Relaxed surfaces of GeS (Pnma)

Miller indices refer to the conventional cell with roughly a = 10.6 Å, b = 3.6 Å, c = 4.4 Å. A slab's termination, or an adsorbate's site, needn't be the most stable one. Unless it was free, the lattice is the bulk crystal's, which may come from another functional.

A (100) slab (4 Ge and 4 S atoms), relaxed in r2SCAN+rVV10:
8
Lattice="3.5964 0 0 0 4.4539 0 0 0 21.857" pbc="T T F"
Ge 0.899 1.667 6.994
S 2.697 0.068 7.269
S 0.899 2.286 9.324
Ge 2.697 3.888 9.608
Ge 0.899 0.565 12.249
S 2.697 2.168 12.533
S 0.899 4.386 14.588
Ge 2.697 2.786 14.863

A (100) slab (8 Ge and 8 S atoms), relaxed in r2SCAN+rVV10 with the first 8 atoms held:
16
Lattice="3.5964 0 0 0 4.4539 0 0 0 32.476" pbc="T T F"
Ge 0.899 0.588 12.26
S 2.697 2.18 12.554
S 0.899 4.407 14.613
Ge 2.697 2.815 14.907
Ge 0.899 1.639 17.569
S 2.697 0.047 17.863
S 0.899 2.274 19.922
Ge 2.697 3.866 20.216
Ge 0.899 1.667 6.994
S 2.697 0.068 7.269
S 0.899 2.286 9.324
Ge 2.697 3.888 9.608
Ge 0.899 0.565 22.868
S 2.697 2.168 23.152
S 0.899 4.386 25.207
Ge 2.697 2.786 25.482
